Relaxed structures: CdS/ZnSe0.375Te0.625 on InP(110)

Each layer is strained to the substrate's lattice, and an alloy is one quasirandom cell.

A superlattice of the two layers (Cd32S32Se12Te20Zn32), relaxed in r2SCAN:
128
Lattice="8.3226 0 0 0 11.77 0 0 0 33.3516" pbc="T T T"
S 2.081 10.182 0.94
S 2.081 4.317 0.984
S 6.242 4.316 0.967
S 6.242 10.176 1.003
Cd 0 11.648 1.043
Cd 4.161 11.648 1.043
Cd 0.002 5.778 1.093
Cd 4.159 5.778 1.093
Cd 2.081 2.794 3.036
Cd 6.242 2.802 3.024
Cd 2.081 8.701 3.024
S 4.163 1.341 3.119
S 8.321 1.342 3.119
Cd 6.242 8.695 3.077
S 0.002 7.245 3.153
S 4.159 7.245 3.153
S 2.081 4.266 5.129
S 6.242 4.272 5.116
S 2.081 10.166 5.119
Cd 0.002 5.732 5.196
Cd 4.159 5.732 5.196
S 6.242 10.172 5.154
Cd 0.003 11.632 5.188
Cd 4.159 11.632 5.189
Cd 2.081 2.808 7.214
Cd 6.242 2.803 7.191
S 0.002 7.221 7.25
S 4.16 7.221 7.25
Cd 2.081 8.691 7.193
Cd 6.242 8.686 7.216
S 0.002 1.342 7.25
S 4.16 1.342 7.25
S 2.081 4.268 9.301
S 6.242 4.275 9.269
Cd 0.002 5.739 9.318
Cd 4.159 5.739 9.318
S 2.081 10.169 9.269
S 6.242 10.174 9.281
Cd 0.002 11.635 9.324
Cd 4.159 11.635 9.324
Cd 6.242 2.781 11.321
Cd 2.081 8.694 11.333
Cd 6.242 8.7 11.343
S 4.163 1.317 11.412
S 8.321 1.317 11.412
Cd 2.081 2.78 11.365
S 4.162 7.233 11.373
S 8.322 7.233 11.373
S 2.081 4.291 13.413
S 6.242 4.296 13.363
Cd 0.002 5.747 13.437
Cd 4.159 5.747 13.437
S 2.081 10.16 13.413
S 6.242 10.154 13.428
Cd 0.002 11.618 13.508
Cd 4.159 11.618 13.508
Cd 6.242 2.807 15.411
S 0.022 1.391 15.546
S 4.139 1.391 15.546
Cd 2.081 2.885 15.523
S 0.023 7.199 15.531
S 4.138 7.199 15.531
Cd 2.08 8.709 15.497
Cd 6.242 8.656 15.493
Zn 0.097 5.925 17.473
Zn 4.064 5.925 17.473
Zn 0.007 0.288 17.599
Zn 4.154 0.288 17.599
Se 2.081 4.474 17.649
Te 6.242 4.468 17.635
Te 6.242 10.49 17.604
Te 2.081 10.482 17.665
Te 0.036 7.41 19.639
Te 4.125 7.411 19.639
Se 0.032 1.658 19.669
Se 4.129 1.658 19.669
Zn 2.081 3.083 19.715
Zn 6.242 8.91 19.672
Zn 6.242 2.977 19.797
Zn 2.081 9.018 19.827
Zn 0.093 0.172 21.643
Zn 4.069 0.172 21.643
Se 6.242 4.488 21.746
Zn 0.004 5.84 21.726
Zn 4.158 5.84 21.726
Te 6.242 10.473 21.743
Se 2.081 4.489 21.756
Se 2.081 10.493 21.766
Te 0.031 1.64 23.828
Te 4.13 1.64 23.828
Zn 6.242 3.136 23.778
Te 0.032 7.433 23.82
Te 4.129 7.433 23.82
Zn 2.081 9.069 23.784
Zn 2.081 3.229 23.883
Zn 6.242 8.968 23.887
Se 2.081 4.48 26.017
Te 6.242 4.489 26.022
Zn 0.108 5.938 25.966
Zn 4.054 5.938 25.966
Te 2.081 10.47 26.03
Te 6.242 10.482 26.028
Zn 0.01 0.276 26.07
Zn 4.152 0.276 26.07
Se 0.03 1.672 28.096
Se 4.131 1.672 28.096
Zn 2.081 3.083 28.103
Te 0.037 7.42 28.101
Te 4.124 7.42 28.101
Zn 6.242 8.909 28.11
Zn 6.242 2.992 28.202
Zn 2.081 9.026 28.228
Zn 0.089 0.174 30.043
Zn 4.072 0.174 30.043
Se 2.081 4.474 30.168
Se 6.242 4.468 30.197
Zn -0.001 5.828 30.156
Zn 4.162 5.828 30.156
Se 2.081 10.494 30.188
Te 6.242 10.476 30.185
Te 0.015 1.623 32.219
Te 4.146 1.623 32.219
Te 0.02 7.45 32.219
Te 4.142 7.45 32.219
Zn 2.081 9.07 32.237
Zn 2.081 3.193 32.293
Zn 6.242 3.163 32.291
Zn 6.242 8.985 32.357
